Relaxed point defects in In2AlSb3 (Cmc21)

Each is one defect in a periodic cell, named by the atoms that it adds and removes. Nearby atoms may have rearranged, and its site needn't be the most stable one. Unless it was free, the lattice is the bulk crystal's, which may come from another functional.

One interstitial H atom (Al8HIn16Sb24, charge +1), loosely relaxed in r2SCAN+rVV10:
49
Lattice="0 7.8057 -7.4262 0 7.8057 7.4262 13.5144 0 0" pbc="T T T"
Sb 13.459 6.628 -4.771
Sb 6.741 10.55 -4.771
Sb 4.577 6.437 -4.627
Sb 8.878 6.467 -4.612
Sb 11.319 10.37 -4.613
Sb 2.122 10.344 -4.269
In 2.178 5.255 -3.753
Al 6.738 5.17 -3.738
In 11.241 5.218 -3.735
Al 13.39 9.027 -3.662
In 4.607 9.077 -3.696
In 8.948 9.129 -3.726
Sb 13.42 1.184 -1.089
Sb 6.753 5.119 -1.063
Sb 13.464 9.008 -0.997
Sb 6.748 12.918 -1.048
Sb 4.664 1.333 -0.938
Sb 8.899 1.382 -0.892
Sb 11.313 5.29 -0.917
Sb 2.146 5.379 -0.918
Sb 4.593 9.193 -0.879
Sb 8.894 9.191 -0.907
Sb 2.128 13.09 -0.889
Sb 11.325 13.101 -0.889
In 2.236 2.631 -0.568
In 11.255 2.643 -0.003
Al 6.763 2.689 -0.017
In 4.561 6.519 -0.01
In 8.955 6.534 -0.003
Al 13.452 6.55 -0.009
In 2.198 10.411 -0.006
In 11.246 10.437 -0.002
Al 6.756 10.478 -0.017
In 4.515 14.286 -0.014
In 8.951 14.332 0
Al 13.491 14.366 -0.015
H 2.017 2.452 1.434
Sb 13.446 6.62 2.657
Sb 6.755 10.538 2.653
Sb 4.58 6.445 2.803
Sb 8.88 6.461 2.814
Sb 2.131 10.363 2.825
Sb 11.308 10.363 2.807
Al 6.735 5.178 3.707
In 11.238 5.223 3.725
In 2.178 5.322 3.716
In 4.54 9.125 3.651
In 8.95 9.121 3.715
Al 13.463 9.075 3.653

One interstitial H atom (Al8HIn16Sb24, charge -1), loosely relaxed in r2SCAN+rVV10:
49
Lattice="0 7.8057 -7.4262 0 7.8057 7.4262 13.5144 0 0" pbc="T T T"
Sb 13.428 6.554 -4.818
Sb 6.834 10.528 -4.778
Sb 2.218 10.44 -4.681
Sb 4.551 6.466 -4.628
Sb 8.862 6.499 -4.6
Sb 11.677 10.177 -4.501
In 2.158 5.219 -3.765
In 4.562 9.168 -3.778
In 9.132 9.206 -3.779
Al 6.715 5.189 -3.75
In 11.208 5.219 -3.693
Al 0.771 8.631 -3.407
H 2.056 7.873 -2.774
Sb 13.427 1.228 -1.058
Sb 6.711 5.125 -1.065
Sb 6.707 12.925 -1.068
Sb 13.368 9.059 -0.959
Sb 4.56 1.394 -0.911
Sb 8.891 1.404 -0.882
Sb 2.083 5.307 -0.936
Sb 11.316 5.274 -0.868
Sb 4.526 9.209 -0.942
Sb 8.841 9.196 -0.942
Sb 2.11 13.074 -0.9
Sb 11.285 13.125 -0.947
In 2.155 2.635 -0.071
In 4.469 6.532 -0.06
Al 13.463 14.378 -0.062
Al 6.725 2.678 -0.027
In 8.938 6.534 -0.02
Al 13.463 6.598 0.019
In 2.139 10.387 0.011
Al 6.688 10.468 -0.037
In 11.148 10.491 0.011
In 4.485 14.327 -0.023
In 8.919 14.338 -0.003
In 11.244 2.624 0.146
Sb 13.433 6.616 2.694
Sb 6.766 10.534 2.651
Sb 8.909 6.437 2.811
Sb 4.584 6.455 2.775
Sb 2.166 10.32 2.832
Sb 11.327 10.368 2.82
In 11.248 5.057 3.644
Al 6.736 5.168 3.668
In 2.186 5.277 3.701
In 4.557 9.114 3.691
In 8.979 9.104 3.721
Al 13.491 9.073 3.691

One interstitial H atom (Al8HIn16Sb24, atomic moments summing to 0.4 μB), loosely relaxed in r2SCAN+rVV10:
49
Lattice="0 7.8057 -7.4262 0 7.8057 7.4262 13.5144 0 0" pbc="T T T"
Sb 2.142 9.77 -4.804
Sb 6.721 10.532 -4.773
Sb 13.433 6.535 -4.747
Sb 4.6 6.37 -4.573
Sb 8.875 6.489 -4.622
Sb 11.344 10.355 -4.636
Al 6.779 5.137 -3.73
In 2.179 5.204 -3.688
In 11.198 5.185 -3.728
In 4.606 9.03 -3.693
Al 13.398 8.96 -3.716
In 8.957 9.151 -3.733
Sb 13.449 1.177 -1.1
Sb 6.744 5.098 -1.053
Sb 13.489 9.015 -1.052
Sb 6.728 12.903 -1.035
Sb 4.613 1.35 -0.945
Sb 8.892 1.364 -0.9
Sb 11.32 5.283 -0.904
Sb 4.565 9.187 -0.89
Sb 8.89 9.162 -0.91
Sb 2.141 13.146 -0.87
Sb 11.338 13.068 -0.888
Sb 2.128 5.247 -0.848
In 2.198 2.524 -0.125
In 11.268 2.612 -0.034
Al 6.738 2.654 -0.027
In 4.516 6.503 -0.03
In 8.951 6.499 0.01
Al 13.48 6.564 -0.032
In 11.254 10.396 -0.005
In 2.188 10.453 -0.043
Al 6.747 10.452 -0.028
In 4.53 14.321 0.037
In 8.957 14.307 -0.015
Al 13.481 14.372 0.007
Sb 13.415 6.688 2.632
Sb 6.784 10.517 2.646
Sb 8.89 6.39 2.832
Sb 4.632 6.502 2.786
Sb 11.28 10.336 2.811
Sb 2.133 10.354 2.794
H 2.136 3.782 3.189
Al 6.716 5.157 3.718
In 11.285 5.203 3.724
In 2.19 5.508 3.743
In 8.943 9.052 3.705
Al 13.456 9.109 3.659
In 4.546 9.159 3.662
